Relaxed structures from a DFT study of an adlayer of Al(CH3) on Rh(111)

They can include metastable forms and reference structures, such as a clean host or a free molecule. Learned potentials proposed many of the starting structures, and made any amorphous part.

A slab (AlCH3Rh64), relaxed in rev-vdW-DF2 with the first 32 atoms held:
69
Lattice="10.7803 0 0 -5.3901 9.336 0 0 0 25" pbc="T T F"
Rh 0 1.556 6
Rh 2.695 1.556 6
Rh 5.39 1.556 6
Rh 8.085 1.556 6
Rh -1.347 3.89 6
Rh 1.347 3.89 6
Rh 4.043 3.89 6
Rh 6.738 3.89 6
Rh -2.695 6.224 6
Rh 0 6.224 6
Rh 2.695 6.224 6
Rh 5.39 6.224 6
Rh -4.043 8.558 6
Rh -1.348 8.558 6
Rh 1.348 8.558 6
Rh 4.043 8.558 6
Rh 1.347 0.778 8.2
Rh 4.043 0.778 8.2
Rh 6.738 0.778 8.2
Rh 9.433 0.778 8.2
Rh 0 3.112 8.2
Rh 2.695 3.112 8.2
Rh 5.39 3.112 8.2
Rh 8.085 3.112 8.2
Rh -1.347 5.446 8.2
Rh 1.347 5.446 8.2
Rh 4.043 5.446 8.2
Rh 6.738 5.446 8.2
Rh -2.695 7.78 8.2
Rh 0 7.78 8.2
Rh 2.695 7.78 8.2
Rh 5.39 7.78 8.2
Rh 8.077 0.001 10.373
Rh 10.778 0.001 10.374
Rh -1.353 2.341 10.373
Rh 1.342 2.337 10.371
Rh 4.037 2.335 10.366
Rh 6.732 2.337 10.371
Rh -2.694 4.672 10.365
Rh -0.011 4.671 10.362
Rh 2.688 4.672 10.367
Rh 5.386 4.672 10.366
Rh -4.044 7.01 10.363
Rh -1.354 7.006 10.389
Rh 1.34 7.01 10.362
Rh 4.037 7.005 10.371
Rh -2.703 9.334 10.363
Rh -0.002 9.333 10.365
Rh -0.008 1.564 12.537
Rh 2.688 1.563 12.536
Rh 5.382 1.564 12.537
Rh 8.079 1.56 12.534
Rh -1.356 3.889 12.541
Rh 1.338 3.892 12.536
Rh 4.035 3.895 12.529
Rh 6.727 3.893 12.537
Rh 2.689 6.231 12.536
Rh 5.381 6.227 12.536
Rh -4.059 8.568 12.54
Rh 1.345 8.566 12.541
Rh 4.032 8.561 12.537
Rh -2.749 6.206 12.566
Rh 0.04 6.201 12.564
Rh -1.359 8.614 12.566
Al -1.346 7.001 14.448
C -1.353 7.004 16.402
H -1.418 5.975 16.786
H -0.43 7.463 16.787
H -2.213 7.575 16.782

A slab (AlCH3Rh64), relaxed in rev-vdW-DF2 with the first 32 atoms held:
69
Lattice="10.7803 0 0 -5.3901 9.336 0 0 0 25" pbc="T T F"
Rh 0 1.556 6
Rh 2.695 1.556 6
Rh 5.39 1.556 6
Rh 8.085 1.556 6
Rh -1.347 3.89 6
Rh 1.347 3.89 6
Rh 4.043 3.89 6
Rh 6.738 3.89 6
Rh -2.695 6.224 6
Rh 0 6.224 6
Rh 2.695 6.224 6
Rh 5.39 6.224 6
Rh -4.043 8.558 6
Rh -1.348 8.558 6
Rh 1.348 8.558 6
Rh 4.043 8.558 6
Rh 1.347 0.778 8.2
Rh 4.043 0.778 8.2
Rh 6.738 0.778 8.2
Rh 9.433 0.778 8.2
Rh 0 3.112 8.2
Rh 2.695 3.112 8.2
Rh 5.39 3.112 8.2
Rh 8.085 3.112 8.2
Rh -1.347 5.446 8.2
Rh 1.347 5.446 8.2
Rh 4.043 5.446 8.2
Rh 6.738 5.446 8.2
Rh -2.695 7.78 8.2
Rh 0 7.78 8.2
Rh 2.695 7.78 8.2
Rh 5.39 7.78 8.2
Rh 2.692 0.007 10.371
Rh 8.077 0.007 10.371
Rh 10.774 0.004 10.365
Rh 1.348 2.337 10.37
Rh 4.043 2.34 10.378
Rh 6.727 2.34 10.376
Rh 9.423 2.338 10.371
Rh -2.695 4.675 10.351
Rh -0.005 4.67 10.372
Rh 2.684 4.675 10.351
Rh 5.385 4.665 10.379
Rh -1.353 7.005 10.372
Rh 1.343 7.005 10.372
Rh 4.04 7 10.37
Rh 6.73 7.001 10.371
Rh -0.006 9.332 10.351
Rh -0.007 1.56 12.532
Rh 8.082 1.558 12.55
Rh -1.357 3.895 12.533
Rh 1.338 3.894 12.533
Rh -2.702 6.228 12.533
Rh -0.009 6.229 12.536
Rh 2.687 6.23 12.533
Rh -4.052 8.564 12.532
Rh -1.355 8.562 12.533
Rh 1.338 8.564 12.533
Rh 4.035 8.562 12.532
Rh 5.385 1.528 12.566
Rh 2.68 1.558 12.551
Rh 4.002 3.914 12.569
Rh 6.759 3.909 12.566
Rh 5.381 6.236 12.551
Al 5.376 3.12 14.473
C 5.376 3.12 16.426
H 4.465 2.636 16.809
H 6.25 2.573 16.81
H 5.412 4.15 16.809

A slab (AlCH3Rh64), relaxed in rev-vdW-DF2 with the first 32 atoms held:
69
Lattice="10.7803 0 0 -5.3901 9.336 0 0 0 25" pbc="T T F"
Rh 0 1.556 6
Rh 2.695 1.556 6
Rh 5.39 1.556 6
Rh 8.085 1.556 6
Rh -1.347 3.89 6
Rh 1.347 3.89 6
Rh 4.043 3.89 6
Rh 6.738 3.89 6
Rh -2.695 6.224 6
Rh 0 6.224 6
Rh 2.695 6.224 6
Rh 5.39 6.224 6
Rh -4.043 8.558 6
Rh -1.348 8.558 6
Rh 1.348 8.558 6
Rh 4.043 8.558 6
Rh 1.347 0.778 8.2
Rh 4.043 0.778 8.2
Rh 6.738 0.778 8.2
Rh 9.433 0.778 8.2
Rh 0 3.112 8.2
Rh 2.695 3.112 8.2
Rh 5.39 3.112 8.2
Rh 8.085 3.112 8.2
Rh -1.347 5.446 8.2
Rh 1.347 5.446 8.2
Rh 4.043 5.446 8.2
Rh 6.738 5.446 8.2
Rh -2.695 7.78 8.2
Rh 0 7.78 8.2
Rh 2.695 7.78 8.2
Rh 5.39 7.78 8.2
Rh 8.077 0.001 10.373
Rh 10.778 0.002 10.374
Rh -1.353 2.341 10.373
Rh 1.342 2.337 10.371
Rh 4.037 2.335 10.367
Rh 6.732 2.337 10.371
Rh -2.694 4.672 10.365
Rh -0.011 4.671 10.362
Rh 2.688 4.672 10.367
Rh 5.386 4.672 10.366
Rh -4.044 7.01 10.363
Rh -1.354 7.006 10.389
Rh 1.34 7.01 10.362
Rh 4.037 7.005 10.371
Rh -2.703 9.334 10.363
Rh -0.002 9.333 10.365
Rh -0.008 1.564 12.537
Rh 2.688 1.563 12.536
Rh 5.382 1.564 12.537
Rh 8.079 1.56 12.534
Rh -1.356 3.889 12.541
Rh 1.339 3.892 12.536
Rh 4.035 3.895 12.529
Rh 6.727 3.893 12.537
Rh 2.689 6.231 12.537
Rh 5.381 6.227 12.536
Rh -4.059 8.568 12.54
Rh 1.345 8.566 12.541
Rh 4.032 8.561 12.537
Rh -2.749 6.206 12.566
Rh 0.04 6.201 12.563
Rh -1.359 8.614 12.566
Al -1.346 7.001 14.448
C -1.349 7.002 16.402
H -1.285 5.973 16.785
H -2.273 7.461 16.783
H -0.49 7.573 16.786

A slab (Al4C4H12Rh64), relaxed in rev-vdW-DF2 with the first 32 atoms held:
84
Lattice="10.7803 0 0 -5.3901 9.336 0 0 0 25" pbc="T T F"
Rh 0 1.556 6
Rh 2.695 1.556 6
Rh 5.39 1.556 6
Rh 8.085 1.556 6
Rh -1.347 3.89 6
Rh 1.347 3.89 6
Rh 4.043 3.89 6
Rh 6.738 3.89 6
Rh -2.695 6.224 6
Rh 0 6.224 6
Rh 2.695 6.224 6
Rh 5.39 6.224 6
Rh -4.043 8.558 6
Rh -1.348 8.558 6
Rh 1.348 8.558 6
Rh 4.043 8.558 6
Rh 1.347 0.778 8.2
Rh 4.043 0.778 8.2
Rh 6.738 0.778 8.2
Rh 9.433 0.778 8.2
Rh 0 3.112 8.2
Rh 2.695 3.112 8.2
Rh 5.39 3.112 8.2
Rh 8.085 3.112 8.2
Rh -1.347 5.446 8.2
Rh 1.347 5.446 8.2
Rh 4.043 5.446 8.2
Rh 6.738 5.446 8.2
Rh -2.695 7.78 8.2
Rh 0 7.78 8.2
Rh 2.695 7.78 8.2
Rh 5.39 7.78 8.2
Rh -1.347 2.342 10.347
Rh -4.042 7.01 10.347
Rh 5.392 0.004 10.398
Rh 4.036 2.337 10.38
Rh 6.721 2.333 10.38
Rh 1.347 2.351 10.365
Rh 0.011 4.666 10.369
Rh 2.696 4.673 10.398
Rh 5.377 4.662 10.38
Rh 8.068 4.664 10.374
Rh -1.348 7.019 10.365
Rh 1.341 7.005 10.38
Rh 4.026 7.001 10.38
Rh -2.684 9.334 10.369
Rh 2.682 9.33 10.38
Rh 5.373 9.332 10.374
Rh 2.627 1.533 12.543
Rh -0.016 1.557 12.528
Rh 8.112 1.577 12.543
Rh -1.364 3.889 12.532
Rh -2.711 6.225 12.528
Rh -0.068 6.201 12.543
Rh 5.417 6.245 12.542
Rh -4.059 8.557 12.531
Rh 5.383 1.556 12.648
Rh 1.307 3.883 12.557
Rh 4.029 3.903 12.646
Rh 6.743 3.901 12.559
Rh 2.689 6.224 12.649
Rh -1.388 8.55 12.557
Rh 1.334 8.57 12.648
Rh 4.048 8.569 12.559
Al 6.835 0.853 14.514
Al 3.912 2.27 14.493
Al 4.142 5.52 14.513
Al 1.219 6.936 14.494
C 3.628 2.115 16.433
C 0.94 6.779 16.434
C 7.114 1.011 16.452
C 4.428 5.674 16.451
H 8.06 0.522 16.732
H 3.562 1.052 16.713
H 7.188 2.075 16.728
H 2.675 2.596 16.708
H 5.378 5.189 16.726
H 0.861 5.715 16.709
H 4.498 6.737 16.732
H -0.005 7.271 16.715
H 6.3 0.556 17.036
H 4.434 2.579 17.02
H 3.619 5.213 17.037
H 1.755 7.23 17.018

A slab (Al4C4H12Rh64), relaxed in rev-vdW-DF2 with the first 32 atoms held:
84
Lattice="10.7803 0 0 -5.3901 9.336 0 0 0 25" pbc="T T F"
Rh 0 1.556 6
Rh 2.695 1.556 6
Rh 5.39 1.556 6
Rh 8.085 1.556 6
Rh -1.347 3.89 6
Rh 1.347 3.89 6
Rh 4.043 3.89 6
Rh 6.738 3.89 6
Rh -2.695 6.224 6
Rh 0 6.224 6
Rh 2.695 6.224 6
Rh 5.39 6.224 6
Rh -4.043 8.558 6
Rh -1.348 8.558 6
Rh 1.348 8.558 6
Rh 4.043 8.558 6
Rh 1.347 0.778 8.2
Rh 4.043 0.778 8.2
Rh 6.738 0.778 8.2
Rh 9.433 0.778 8.2
Rh 0 3.112 8.2
Rh 2.695 3.112 8.2
Rh 5.39 3.112 8.2
Rh 8.085 3.112 8.2
Rh -1.347 5.446 8.2
Rh 1.347 5.446 8.2
Rh 4.043 5.446 8.2
Rh 6.738 5.446 8.2
Rh -2.695 7.78 8.2
Rh 0 7.78 8.2
Rh 2.695 7.78 8.2
Rh 5.39 7.78 8.2
Rh 1.341 2.338 10.372
Rh 6.732 2.336 10.384
Rh -1.356 2.352 10.362
Rh 4.042 2.352 10.363
Rh -0.02 4.666 10.362
Rh 2.707 4.667 10.365
Rh 5.394 4.674 10.394
Rh 8.073 4.675 10.399
Rh -1.352 7.006 10.384
Rh 1.345 7.018 10.366
Rh 4.036 7.006 10.382
Rh 6.734 6.995 10.394
Rh -5.383 9.326 10.365
Rh -2.71 9.327 10.363
Rh 0.008 9.331 10.372
Rh 2.68 9.331 10.366
Rh -0.006 1.566 12.536
Rh 2.685 1.562 12.532
Rh 1.337 3.89 12.536
Rh 4.009 3.886 12.549
Rh -4.056 8.589 12.549
Rh 5.331 1.542 12.556
Rh 8.128 1.537 12.552
Rh -1.333 3.882 12.554
Rh 0.039 6.196 12.55
Rh 2.642 6.206 12.556
Rh -1.365 8.615 12.557
Rh 1.335 8.565 12.561
Rh 4.032 8.615 12.554
Rh 6.729 3.886 12.656
Rh -2.695 6.233 12.656
Rh 5.372 6.235 12.661
Al 6.735 2.19 14.466
Al -1.22 7.07 14.466
Al 3.913 7.081 14.472
Al 6.728 5.452 14.555
C 6.725 1.862 16.402
C -0.931 7.226 16.402
C 3.629 7.255 16.407
C 6.732 5.45 16.526
H 6.634 0.778 16.578
H 0.053 7.688 16.578
H 2.738 7.877 16.582
H 7.657 2.209 16.873
H 5.878 2.362 16.893
H 7.594 4.889 16.916
H 5.816 4.985 16.92
H -0.94 6.242 16.894
H 3.462 6.274 16.878
H 6.788 6.477 16.919
H 4.486 7.737 16.901
H -1.697 7.86 16.873

A slab (Al4C4H12Rh64), relaxed in rev-vdW-DF2 with the first 32 atoms held:
84
Lattice="10.7803 0 0 -5.3901 9.336 0 0 0 25" pbc="T T F"
Rh 0 1.556 6
Rh 2.695 1.556 6
Rh 5.39 1.556 6
Rh 8.085 1.556 6
Rh -1.347 3.89 6
Rh 1.347 3.89 6
Rh 4.043 3.89 6
Rh 6.738 3.89 6
Rh -2.695 6.224 6
Rh 0 6.224 6
Rh 2.695 6.224 6
Rh 5.39 6.224 6
Rh -4.043 8.558 6
Rh -1.348 8.558 6
Rh 1.348 8.558 6
Rh 4.043 8.558 6
Rh 1.347 0.778 8.2
Rh 4.043 0.778 8.2
Rh 6.738 0.778 8.2
Rh 9.433 0.778 8.2
Rh 0 3.112 8.2
Rh 2.695 3.112 8.2
Rh 5.39 3.112 8.2
Rh 8.085 3.112 8.2
Rh -1.347 5.446 8.2
Rh 1.347 5.446 8.2
Rh 4.043 5.446 8.2
Rh 6.738 5.446 8.2
Rh -2.695 7.78 8.2
Rh 0 7.78 8.2
Rh 2.695 7.78 8.2
Rh 5.39 7.78 8.2
Rh 5.378 -0.001 10.333
Rh 0 0.008 10.351
Rh 2.693 0.009 10.377
Rh 8.077 0.004 10.383
Rh 1.353 2.336 10.365
Rh 4.042 2.349 10.384
Rh 6.734 2.345 10.385
Rh 9.414 2.331 10.363
Rh -0.003 4.686 10.361
Rh 2.688 4.672 10.383
Rh 5.383 4.67 10.396
Rh 8.08 4.672 10.382
Rh -1.339 6.996 10.376
Rh 1.351 6.998 10.393
Rh 4.038 6.992 10.389
Rh 6.715 6.994 10.367
Rh 5.381 1.524 12.542
Rh -0.01 1.557 12.534
Rh 2.675 1.551 12.549
Rh 1.295 3.871 12.547
Rh -4.051 8.569 12.532
Rh -1.357 8.569 12.535
Rh 8.087 1.554 12.571
Rh -1.31 3.862 12.551
Rh -0.028 6.232 12.568
Rh -2.708 6.287 12.553
Rh 5.388 6.252 12.566
Rh 1.296 8.585 12.553
Rh 4.071 8.582 12.557
Rh 4.037 3.885 12.66
Rh 6.732 3.893 12.655
Rh 2.68 6.256 12.657
Al 5.398 2.996 14.519
Al 2.579 4.639 14.501
Al -2.59 4.734 14.462
Al 2.677 7.925 14.485
C 2.289 4.52 16.442
C -2.369 4.863 16.408
C 2.661 8.188 16.43
C 5.44 2.681 16.458
H -1.449 5.426 16.633
H 6.336 2.095 16.717
H 2.162 3.467 16.738
H 1.372 5.065 16.716
H 2.794 9.258 16.652
H 4.554 2.103 16.765
H 8.494 3.868 16.869
H 7.565 5.393 16.872
H 3.476 7.632 16.918
H 1.706 7.86 16.867
H 5.461 3.616 17.038
H 3.125 4.942 17.021

A slab (Al4C4H12Rh64), relaxed in rev-vdW-DF2 with the first 32 atoms held:
84
Lattice="10.7803 0 0 -5.3901 9.336 0 0 0 25" pbc="T T F"
Rh 0 1.556 6
Rh 2.695 1.556 6
Rh 5.39 1.556 6
Rh 8.085 1.556 6
Rh -1.347 3.89 6
Rh 1.347 3.89 6
Rh 4.043 3.89 6
Rh 6.738 3.89 6
Rh -2.695 6.224 6
Rh 0 6.224 6
Rh 2.695 6.224 6
Rh 5.39 6.224 6
Rh -4.043 8.558 6
Rh -1.348 8.558 6
Rh 1.348 8.558 6
Rh 4.043 8.558 6
Rh 1.347 0.778 8.2
Rh 4.043 0.778 8.2
Rh 6.738 0.778 8.2
Rh 9.433 0.778 8.2
Rh 0 3.112 8.2
Rh 2.695 3.112 8.2
Rh 5.39 3.112 8.2
Rh 8.085 3.112 8.2
Rh -1.347 5.446 8.2
Rh 1.347 5.446 8.2
Rh 4.043 5.446 8.2
Rh 6.738 5.446 8.2
Rh -2.695 7.78 8.2
Rh 0 7.78 8.2
Rh 2.695 7.78 8.2
Rh 5.39 7.78 8.2
Rh 8.085 0.001 10.333
Rh -0.004 0.015 10.372
Rh 2.687 0.005 10.38
Rh -1.349 2.345 10.396
Rh 1.329 2.33 10.36
Rh 4.051 2.327 10.365
Rh 6.734 2.334 10.383
Rh -2.689 4.674 10.389
Rh -0.006 4.671 10.384
Rh 2.686 4.68 10.362
Rh 5.376 4.676 10.351
Rh -4.025 6.994 10.37
Rh -1.351 7.002 10.397
Rh 1.33 7.001 10.386
Rh 4.03 7.005 10.376
Rh -0.011 9.335 10.385
Rh 1.387 3.871 12.545
Rh 4.034 3.897 12.533
Rh 5.373 6.227 12.533
Rh 1.376 8.581 12.543
Rh 4.028 8.563 12.53
Rh 8.079 1.518 12.558
Rh -0.005 1.552 12.566
Rh 2.686 1.613 12.555
Rh 5.381 1.574 12.568
Rh 6.689 3.919 12.558
Rh -2.735 6.233 12.569
Rh 2.702 6.225 12.552
Rh -4.106 8.537 12.554
Rh -1.376 3.884 12.654
Rh -0.003 6.237 12.655
Rh -1.357 8.567 12.656
Al 2.578 0.058 14.465
Al 7.96 3.059 14.485
Al 0.084 4.593 14.497
Al 0.086 7.864 14.516
C 2.351 0.195 16.41
C 7.735 2.929 16.43
C 0.331 4.407 16.439
C 0.337 8.054 16.456
H 1.409 0.721 16.63
H 6.743 2.508 16.654
H 0.313 3.341 16.716
H 1.31 4.817 16.732
H 0.404 9.122 16.716
H 1.276 7.569 16.764
H 3.177 0.757 16.872
H 8.498 2.273 16.876
H 7.804 3.917 16.91
H -3.086 8.535 16.878
H -0.448 4.925 17.018
H -0.487 7.61 17.035

A slab (Al6C6H18Rh64), relaxed in rev-vdW-DF2 with the first 32 atoms held:
94
Lattice="10.7803 0 0 -5.3901 9.336 0 0 0 25" pbc="T T F"
Rh 0 1.556 6
Rh 2.695 1.556 6
Rh 5.39 1.556 6
Rh 8.085 1.556 6
Rh -1.347 3.89 6
Rh 1.347 3.89 6
Rh 4.043 3.89 6
Rh 6.738 3.89 6
Rh -2.695 6.224 6
Rh 0 6.224 6
Rh 2.695 6.224 6
Rh 5.39 6.224 6
Rh -4.043 8.558 6
Rh -1.348 8.558 6
Rh 1.348 8.558 6
Rh 4.043 8.558 6
Rh 1.347 0.778 8.2
Rh 4.043 0.778 8.2
Rh 6.738 0.778 8.2
Rh 9.433 0.778 8.2
Rh 0 3.112 8.2
Rh 2.695 3.112 8.2
Rh 5.39 3.112 8.2
Rh 8.085 3.112 8.2
Rh -1.347 5.446 8.2
Rh 1.347 5.446 8.2
Rh 4.043 5.446 8.2
Rh 6.738 5.446 8.2
Rh -2.695 7.78 8.2
Rh 0 7.78 8.2
Rh 2.695 7.78 8.2
Rh 5.39 7.78 8.2
Rh 5.383 4.68 10.322
Rh -0.005 0.031 10.354
Rh 2.689 0.004 10.372
Rh 5.386 0.005 10.393
Rh 8.078 0.003 10.374
Rh -1.346 2.337 10.404
Rh 1.341 2.337 10.399
Rh 4.045 2.322 10.38
Rh 6.73 2.325 10.381
Rh -2.685 4.671 10.382
Rh -0.007 4.672 10.388
Rh 2.677 4.672 10.382
Rh -4.025 6.992 10.364
Rh -1.345 7.004 10.398
Rh 1.338 7.005 10.401
Rh 4.018 6.993 10.361
Rh 4.072 3.917 12.524
Rh 6.685 3.924 12.524
Rh 5.378 6.224 12.522
Rh -4.1 8.534 12.526
Rh 4.086 8.525 12.525
Rh -0.013 1.54 12.573
Rh 2.684 1.569 12.633
Rh 5.377 1.577 12.582
Rh 8.075 1.567 12.631
Rh -1.385 3.888 12.641
Rh 1.36 3.887 12.641
Rh -2.734 6.231 12.569
Rh -0.01 6.236 12.646
Rh 2.711 6.226 12.568
Rh -1.365 8.562 12.64
Rh 1.348 8.559 12.64
Al 2.846 3.169 14.501
Al 7.898 3.162 14.498
Al -0.013 4.627 14.525
Al -0.011 7.828 14.545
Al -2.86 9.292 14.482
Al 2.853 9.291 14.479
C 3.264 3.275 16.421
C 7.481 3.274 16.418
C -3.284 9.187 16.402
C 3.265 9.187 16.402
C -0.014 4.502 16.497
C -0.013 7.95 16.515
H 1.185 0.426 16.593
H 9.569 0.432 16.603
H 4.18 2.695 16.619
H 6.569 2.69 16.62
H 3.463 4.322 16.701
H 7.277 4.321 16.694
H -3.478 8.14 16.683
H 3.463 8.14 16.684
H -0.013 3.443 16.806
H -0.016 9.007 16.827
H -0.905 4.979 16.931
H 0.876 4.981 16.932
H -0.903 7.467 16.945
H 0.878 7.472 16.948
H 2.901 0.245 17.049
H 7.851 0.239 17.044
H 2.463 2.887 17.065
H 8.285 2.893 17.063

A slab (Al6C6H18Rh64), relaxed in rev-vdW-DF2 with the first 32 atoms held:
94
Lattice="10.7803 0 0 -5.3901 9.336 0 0 0 25" pbc="T T F"
Rh 0 1.556 6
Rh 2.695 1.556 6
Rh 5.39 1.556 6
Rh 8.085 1.556 6
Rh -1.347 3.89 6
Rh 1.347 3.89 6
Rh 4.043 3.89 6
Rh 6.738 3.89 6
Rh -2.695 6.224 6
Rh 0 6.224 6
Rh 2.695 6.224 6
Rh 5.39 6.224 6
Rh -4.043 8.558 6
Rh -1.348 8.558 6
Rh 1.348 8.558 6
Rh 4.043 8.558 6
Rh 1.347 0.778 8.2
Rh 4.043 0.778 8.2
Rh 6.738 0.778 8.2
Rh 9.433 0.778 8.2
Rh 0 3.112 8.2
Rh 2.695 3.112 8.2
Rh 5.39 3.112 8.2
Rh 8.085 3.112 8.2
Rh -1.347 5.446 8.2
Rh 1.347 5.446 8.2
Rh 4.043 5.446 8.2
Rh 6.738 5.446 8.2
Rh -2.695 7.78 8.2
Rh 0 7.78 8.2
Rh 2.695 7.78 8.2
Rh 5.39 7.78 8.2
Rh 5.395 0.005 10.405
Rh 4.038 2.337 10.379
Rh 6.732 2.339 10.398
Rh 9.427 2.338 10.378
Rh 1.346 2.357 10.356
Rh 0.016 4.659 10.361
Rh 2.7 4.673 10.405
Rh 5.388 4.667 10.401
Rh 8.053 4.654 10.352
Rh -1.35 7.025 10.356
Rh 1.343 7.005 10.379
Rh 4.037 7.007 10.398
Rh 6.732 7.006 10.378
Rh -2.68 9.327 10.361
Rh 2.693 9.335 10.401
Rh 5.358 9.322 10.352
Rh 0.039 1.533 12.541
Rh 2.639 1.539 12.53
Rh -1.361 3.944 12.546
Rh -2.657 6.201 12.541
Rh -0.056 6.207 12.529
Rh -4.056 8.612 12.547
Rh 5.378 1.559 12.65
Rh 1.316 3.888 12.563
Rh 4.029 3.898 12.649
Rh 6.744 3.906 12.569
Rh 2.682 6.228 12.65
Rh -1.38 8.556 12.563
Rh 1.334 8.566 12.648
Rh 4.049 8.574 12.569
Rh 8.089 1.567 12.652
Rh 5.394 6.235 12.652
Al 3.891 2.258 14.494
Al -1.208 2.41 14.456
Al 1.193 6.926 14.493
Al -3.905 7.078 14.456
Al 6.747 0.801 14.55
Al 4.049 5.47 14.55
C 3.487 2.022 16.407
C -0.892 2.597 16.387
C 0.775 6.688 16.403
C -3.592 7.26 16.389
C 6.811 0.825 16.523
H 0.065 3.122 16.536
C 4.103 5.498 16.523
H -2.653 7.815 16.541
H 3.396 0.946 16.627
H 2.518 2.494 16.636
H 0.673 5.613 16.619
H -0.193 7.167 16.625
H 7.712 0.308 16.887
H -0.828 1.62 16.89
H 6.842 1.86 16.898
H -1.684 3.187 16.874
H 5.007 4.991 16.895
H -3.495 6.28 16.881
H 4.122 6.534 16.896
H -4.403 7.818 16.883
H 5.933 0.329 16.962
H 3.227 4.995 16.958
H 4.248 2.45 17.075
H 1.533 7.109 17.079

A slab (Al6C6H18Rh64), relaxed in rev-vdW-DF2 with the first 32 atoms held:
94
Lattice="10.7803 0 0 -5.3901 9.336 0 0 0 25" pbc="T T F"
Rh 0 1.556 6
Rh 2.695 1.556 6
Rh 5.39 1.556 6
Rh 8.085 1.556 6
Rh -1.347 3.89 6
Rh 1.347 3.89 6
Rh 4.043 3.89 6
Rh 6.738 3.89 6
Rh -2.695 6.224 6
Rh 0 6.224 6
Rh 2.695 6.224 6
Rh 5.39 6.224 6
Rh -4.043 8.558 6
Rh -1.348 8.558 6
Rh 1.348 8.558 6
Rh 4.043 8.558 6
Rh 1.347 0.778 8.2
Rh 4.043 0.778 8.2
Rh 6.738 0.778 8.2
Rh 9.433 0.778 8.2
Rh 0 3.112 8.2
Rh 2.695 3.112 8.2
Rh 5.39 3.112 8.2
Rh 8.085 3.112 8.2
Rh -1.347 5.446 8.2
Rh 1.347 5.446 8.2
Rh 4.043 5.446 8.2
Rh 6.738 5.446 8.2
Rh -2.695 7.78 8.2
Rh 0 7.78 8.2
Rh 2.695 7.78 8.2
Rh 5.39 7.78 8.2
Rh 5.383 4.669 10.338
Rh 0 0.029 10.351
Rh 2.694 0.005 10.376
Rh 5.392 0.006 10.395
Rh 8.074 0.007 10.378
Rh 1.345 2.337 10.405
Rh 4.044 2.328 10.388
Rh 6.719 2.322 10.393
Rh 9.43 2.324 10.39
Rh -2.687 4.678 10.354
Rh -0.013 4.666 10.386
Rh 2.683 4.666 10.393
Rh -4.03 6.997 10.363
Rh -1.34 7.01 10.399
Rh 1.34 7.008 10.404
Rh 4.017 6.989 10.359
Rh 6.719 3.965 12.52
Rh 5.378 6.227 12.526
Rh -4.095 8.538 12.531
Rh 4.094 8.521 12.511
Rh -0.027 1.549 12.569
Rh 2.677 1.571 12.639
Rh 5.351 1.563 12.633
Rh -1.414 3.878 12.553
Rh 1.337 3.891 12.645
Rh 4.063 3.919 12.562
Rh -2.728 6.227 12.555
Rh 2.71 6.227 12.572
Rh -1.361 8.563 12.645
Rh 1.354 8.553 12.648
Rh 8.096 1.566 12.656
Rh -0.017 6.23 12.651
Al 6.75 2.567 14.472
Al 2.771 3.181 14.516
Al -0.124 4.587 14.496
Al 0 7.809 14.549
Al 2.929 9.24 14.485
Al -2.838 9.294 14.489
C 6.678 2.765 16.429
C -0.458 4.351 16.425
C 3.352 9.121 16.404
C -3.225 9.159 16.415
C 2.954 3.333 16.47
C 0.031 7.839 16.523
H 1.226 0.357 16.633
H 9.581 0.467 16.62
H 3.677 8.096 16.647
H -0.503 3.273 16.655
H 6.2 3.724 16.685
H 3.074 4.393 16.747
H -1.429 4.797 16.692
H -3.368 8.101 16.691
H 3.84 2.787 16.824
H 6.103 1.955 16.906
H 7.693 2.76 16.854
H -0.853 7.335 16.942
H 0.931 7.333 16.907
H 0.039 8.876 16.895
H 2.957 0.246 17.049
H 2.073 2.936 16.994
H 7.902 0.051 17.061
H 0.319 4.806 17.056
